Relaxed structures: R-3m RbLuO2(10-14) on R-3m KLuS2(0001)

2 cells of RbLuO2(10-14) on 4 of KLuS2(0001), with [1-210] along [1-100]; the film is strained by +4.4% and +1.1% in the plane and −1.6% along its normal. The learned potential PET-MAD placed the film on the substrate, for up to three pairs of terminations. DFT then relaxed up to 6 Å on each side of the interface, with the rest of the substrate held and the rest of the film rigid, and the same atoms of each slab alone.

The interface (12 K, 28 Lu, 32 O, 16 Rb and 24 S atoms), relaxed in r2SCAN+rVV10:
112
Lattice="-5.8923 -3.4019 0 3.9282 -6.8038 0 0 0 56" pbc="T T F"
K -0.019 -6.817 7.406
K -1.984 -3.416 7.406
S -1.97 -7.94 9.294
S -3.934 -4.538 9.294
S 0.002 -4.534 9.276
S -1.962 -1.132 9.276
Lu 1.976 -5.664 10.732
Lu 0.012 -2.262 10.732
Lu -0.021 -9.082 10.757
Lu -1.985 -5.68 10.757
S 0.007 -6.799 12.208
S -1.957 -3.397 12.208
S 1.955 -3.407 12.212
S -0.009 -0.005 12.212
K -1.964 -7.938 14.339
K -3.928 -4.536 14.339
K 0 -4.536 14.339
K -1.964 -1.134 14.339
S -1.964 -5.67 16.514
S 1.964 -5.67 16.514
S -3.928 -2.268 16.514
S 0 -2.268 16.514
Lu 0 -6.804 17.965
Lu -1.964 -3.402 17.965
Lu 1.964 -3.402 17.965
Lu 0 0 17.965
S -1.964 -7.938 19.416
S -3.928 -4.536 19.416
S 0 -4.536 19.416
S -1.964 -1.134 19.416
K -1.964 -5.67 21.591
K 1.964 -5.67 21.591
K -3.928 -2.268 21.591
K 0 -2.268 21.591
S -1.961 -10.202 23.766
S -3.924 -6.803 23.752
S 0.005 -6.823 23.766
S -1.977 -3.397 23.767
Lu -1.979 -7.945 25.221
Lu -3.946 -4.543 25.209
Lu 0.015 -4.539 25.187
Lu -1.953 -1.13 25.222
S -1.984 -5.675 26.595
S 0.006 -2.29 26.635
S -0.024 -9.056 26.733
S 1.994 -5.675 26.668
K -0.035 -6.561 28.571
K -1.974 -3.512 28.58
Rb 0.116 -0.453 29.248
O -3.455 -4.877 30.805
O -0.514 -3.211 30.791
Rb 0.512 -8.491 30.99
Lu 1.647 -3.533 31.1
O 0.817 -5.667 31.233
O -2.005 -7.287 31.263
Lu -1.357 -5.175 31.3
O 1.7 -3.653 33.205
O -1.258 -5.325 33.347
Rb -1.023 -2.206 33.345
Rb -4.083 -3.983 33.373
Lu -1.987 -7.515 33.472
Lu 0.998 -5.795 33.462
O 0.217 -7.889 33.666
O 3.154 -6.17 33.712
O -1.929 -7.558 35.685
O 1.017 -5.857 35.685
Lu 0.271 -7.995 35.907
Lu 3.217 -6.294 35.907
Rb -1.697 -4.596 35.907
Rb 1.249 -2.895 35.907
O -4.405 -3.331 36.128
O -1.459 -1.63 36.128
O 0.33 -8.068 38.141
O 3.276 -6.368 38.141
Rb -2.384 -6.808 38.364
Rb 0.562 -5.107 38.364
Lu -4.344 -3.403 38.363
Lu -1.398 -1.702 38.363
O -2.146 -3.842 38.584
O 0.8 -2.141 38.584
O -4.285 -3.476 40.597
O -1.339 -1.775 40.597
Rb -0.125 -7.319 40.82
Rb 2.821 -5.618 40.82
Lu -2.085 -3.914 40.819
Lu 0.861 -2.213 40.819
O -2.833 -6.054 41.041
O 0.113 -4.353 41.041
O -2.026 -3.987 43.053
O 0.92 -2.286 43.053
Rb -0.812 -9.531 43.276
Rb 2.134 -7.83 43.276
Lu -2.772 -6.125 43.275
Lu 0.174 -4.424 43.275
O -0.574 -6.565 43.496
O 2.372 -4.864 43.496
O -2.73 -6.216 45.544
O 0.216 -4.515 45.544
Lu -0.523 -6.632 45.768
Lu 2.423 -4.931 45.768
Rb -2.412 -3.368 45.766
Rb 0.534 -1.667 45.766
O -1.236 -8.798 45.913
O 1.71 -7.097 45.913
Lu -1.118 -9.002 48.03
Lu 1.828 -7.301 48.03
O -0.433 -6.791 47.973
O 2.513 -5.09 47.973
O -2.899 -2.513 48.286
O 0.047 -0.812 48.286
Rb -3.084 -5.609 48.568
Rb -0.138 -3.908 48.568

The strained slab of R-3m RbLuO2(10-14) alone (16 Lu, 32 O and 16 Rb atoms), relaxed in r2SCAN+rVV10:
64
Lattice="-5.8923 -3.4019 0 3.9282 -6.8038 0 0 0 32" pbc="T T F"
Rb 0.573 -8.509 7.115
Rb 3.527 -6.823 7.117
O -3.495 -4.87 7.351
O -0.548 -3.168 7.351
Lu -1.357 -5.17 7.609
Lu 1.591 -3.472 7.608
O -2.061 -7.351 7.663
O 0.883 -5.65 7.663
O -1.245 -5.364 9.695
O 1.701 -3.664 9.694
Lu -1.968 -7.515 9.867
Lu 0.978 -5.814 9.867
Rb -4.004 -3.989 9.851
Rb -1.058 -2.289 9.851
O 0.225 -7.912 10.074
O 3.171 -6.211 10.075
O -1.922 -7.581 12.096
O 1.024 -5.88 12.096
Lu 0.278 -8.018 12.318
Lu 3.224 -6.317 12.318
Rb -1.689 -4.619 12.318
Rb 1.257 -2.918 12.318
O -4.398 -3.354 12.539
O -1.452 -1.653 12.539
O 0.337 -8.091 14.552
O 3.283 -6.391 14.552
Rb -2.377 -6.831 14.774
Rb 0.57 -5.13 14.774
Lu -4.337 -3.426 14.774
Lu -1.391 -1.725 14.774
O -2.139 -3.865 14.995
O 0.807 -2.164 14.995
O -4.278 -3.499 17.008
O -1.332 -1.798 17.008
Rb -0.118 -7.342 17.23
Rb 2.829 -5.641 17.23
Lu -2.078 -3.937 17.23
Lu 0.868 -2.236 17.23
O -2.826 -6.077 17.451
O 0.12 -4.376 17.451
O -2.019 -4.01 19.464
O 0.927 -2.309 19.464
Lu -2.765 -6.148 19.686
Lu 0.181 -4.447 19.686
Rb -4.733 -2.75 19.686
Rb -1.787 -1.049 19.686
O -0.567 -6.588 19.907
O 2.379 -4.887 19.907
O -2.722 -6.239 21.954
O 0.224 -4.538 21.954
Lu -0.516 -6.655 22.178
Lu 2.43 -4.954 22.178
Rb -2.405 -3.391 22.177
Rb 0.541 -1.69 22.177
O -1.229 -8.821 22.324
O 1.717 -7.12 22.324
Lu -1.111 -9.025 24.441
Lu 1.835 -7.324 24.441
O -0.425 -6.814 24.384
O 2.521 -5.113 24.384
O -2.892 -2.536 24.697
O 0.054 -0.835 24.697
Rb -3.077 -5.632 24.979
Rb -0.131 -3.931 24.979
